Relaxed crystal structures

Na6VO5Br (F-43m), relaxed in r2SCAN:
{"group": "F-43m", "cell": {"a": 9.554}, "sites": [["Na", "24f", 0.2352, 0, 0], ["V", "4c", 0.25, 0.25, 0.25], ["O", "4a", 0, 0, 0], ["O", "16e", 0.3537, 0.3537, 0.3537], ["Br", "4d", 0.75, 0.75, 0.75]]}

PbBiO2Br (Cmcm), relaxed in r2SCAN:
{"group": "Cmcm", "cell": {"a": 5.713, "b": 12.953, "c": 5.647}, "sites": [["Pb", "4c", 0, 0.3987, 0.25], ["Bi", "4c", 0, 0.0841, 0.25], ["Br", "4c", 0, 0.7455, 0.25], ["O", "8e", 0.2354, 0, 0]]}

TlBi2O4Br (P4/mmm), relaxed in r2SCAN:
{"group": "P4/mmm", "cell": {"a": 3.88, "c": 9.307}, "sites": [["Tl", "1a", 0, 0, 0], ["Bi", "2h", 0.5, 0.5, 0.2678], ["O", "4i", 0, 0.5, 0.1498], ["Br", "1b", 0, 0, 0.5]]}

La4BiO4Br (Cmmm), relaxed in r2SCAN:
{"group": "Cmmm", "cell": {"a": 13.182, "b": 5.837, "c": 5.855}, "sites": [["Bi", "2a", 0, 0, 0], ["Br", "2c", 0.5, 0, 0.5], ["La", "4g", 0.3379, 0, 0], ["La", "4h", 0.1576, 0, 0.5], ["O", "8m", 0.25, 0.25, 0.2555]]}

La4BiO4Br (C2/m), relaxed in r2SCAN:
{"group": "C2/m", "cell": {"a": 13.935, "b": 4.14, "c": 8.294, "beta": 109.07}, "sites": [["Bi", "2a", 0, 0, 0], ["Br", "2c", 0, 0, 0.5], ["La", "4i", 0.3449, 0, 0.1651], ["La", "4i", 0.3349, 0, 0.6826], ["O", "4i", 0.2603, 0, 0.379], ["O", "4i", 0.2435, 0, 0.8735]]}

La4BiO4Br (Imma), relaxed in r2SCAN:
{"group": "Imma", "cell": {"a": 13.234, "b": 5.836, "c": 11.746}, "sites": [["Bi", "4e", 0, 0.25, 0.1358], ["Br", "4e", 0, 0.25, 0.5965], ["La", "8i", 0.3393, 0.25, 0.1306], ["La", "8i", 0.3398, 0.25, 0.6187], ["O", "8f", 0.2583, 0, 0], ["O", "8g", 0.25, -0.0043, 0.25]]}

Ac4BiO4Br (C2/m), relaxed in r2SCAN:
{"group": "C2/m", "cell": {"a": 14.438, "b": 4.275, "c": 8.544, "beta": 108.91}, "sites": [["Bi", "2a", 0, 0, 0], ["Br", "2c", 0, 0, 0.5], ["Ac", "4i", 0.3466, 0, 0.1658], ["Ac", "4i", 0.3367, 0, 0.6837], ["O", "4i", 0.2595, 0, 0.378], ["O", "4i", 0.2437, 0, 0.874]]}

Y4BiO4Br (Imma), relaxed in r2SCAN:
{"group": "Imma", "cell": {"a": 12.526, "b": 5.547, "c": 11.137}, "sites": [["Bi", "4e", 0, 0.25, 0.1369], ["Br", "4e", 0, 0.25, 0.5914], ["Y", "8i", 0.3365, 0.25, 0.1314], ["Y", "8i", 0.3341, 0.25, 0.6175], ["O", "8f", 0.2602, 0, 0], ["O", "8g", 0.25, -0.0057, 0.25]]}

La4BiO4Br (C2/c), relaxed in r2SCAN:
{"group": "C2/c", "cell": {"a": 15.112, "b": 8.283, "c": 7.174, "beta": 89.82}, "sites": [["Bi", "4e", 0, 0.1282, 0.25], ["Br", "4e", 0, 0.6203, 0.25], ["La", "8f", 0.1495, 0.1195, 0.5777], ["La", "8f", 0.1522, 0.6285, 0.5899], ["O", "8f", 0.3095, 0.1166, 0.5774], ["O", "8f", 0.3084, 0.6344, 0.5897]]}

Ba5Bi2O9Br2 (R32), relaxed in PBEsol:
{"group": "R32", "cell": {"a": 6.02, "c": 38.438}, "sites": [["Ba", "3a", 0, 0, 0], ["Ba", "6c", "2/3", "1/3", 0.0557], ["Ba", "6c", 0, 0, 0.1082], ["Bi", "6c", "1/3", "2/3", 0.0361], ["O", "9d", 0.5411, 0, 0], ["O", "18f", 0.6727, 0.7874, 0.0615], ["Br", "6c", "2/3", "1/3", 0.1382]]}

Y4BiO4Br (Cmme), relaxed in r2SCAN:
{"group": "Cmme", "cell": {"a": 12.564, "b": 5.549, "c": 11.136}, "sites": [["Bi", "4g", 0, 0.25, 0.1416], ["Br", "4g", 0, 0.25, 0.5891], ["Y", "8n", 0.3366, 0.25, 0.1207], ["Y", "8n", 0.3344, 0.25, 0.6287], ["O", "4a", 0.25, 0, 0], ["O", "4b", 0.25, 0, 0.5], ["O", "8l", 0.25, 0, 0.2523]]}

Lu4BiO4Br (Imma), relaxed in r2SCAN:
{"group": "Imma", "cell": {"a": 12.266, "b": 5.44, "c": 10.912}, "sites": [["Bi", "4e", 0, 0.25, 0.1371], ["Br", "4e", 0, 0.25, 0.5908], ["Lu", "8i", 0.3369, 0.25, 0.1319], ["Lu", "8i", 0.3333, 0.25, 0.6169], ["O", "8f", 0.2608, 0, 0], ["O", "8g", 0.25, -0.0059, 0.25]]}

BiSc4O4Br (Imma), relaxed in r2SCAN:
{"group": "Imma", "cell": {"a": 11.808, "b": 5.249, "c": 10.515}, "sites": [["Bi", "4e", 0, 0.25, 0.1361], ["Br", "4e", 0, 0.25, 0.5947], ["Sc", "8i", 0.3329, 0.25, 0.1319], ["Sc", "8i", 0.3287, 0.25, 0.6167], ["O", "8f", 0.261, 0, 0], ["O", "8g", 0.25, -0.0049, 0.25]]}

Lu4BiO4Br (P-1), relaxed in r2SCAN:
{"group": "P-1", "cell": {"a": 8.621, "b": 7.741, "c": 6.73, "alpha": 72.25, "beta": 67.73, "gamma": 62.87}, "sites": [["Bi", "2i", 0.2667, 0.8877, 0.0001], ["Br", "2i", 0.787, 0.5648, -0.0156], ["Lu", "2i", 0.9124, 0.2031, 0.3252], ["Lu", "2i", 0.4185, 0.9596, 0.3332], ["Lu", "2i", 0.9215, 0.7189, 0.3309], ["Lu", "2i", 0.4079, 0.4669, 0.3313], ["O", "2i", 0.8741, 0.9345, 0.511], ["O", "2i", 0.3801, 0.6841, 0.503], ["O", "2i", 0.8791, 0.4391, 0.4801], ["O", "2i", 0.3682, 0.1935, 0.4978]]}
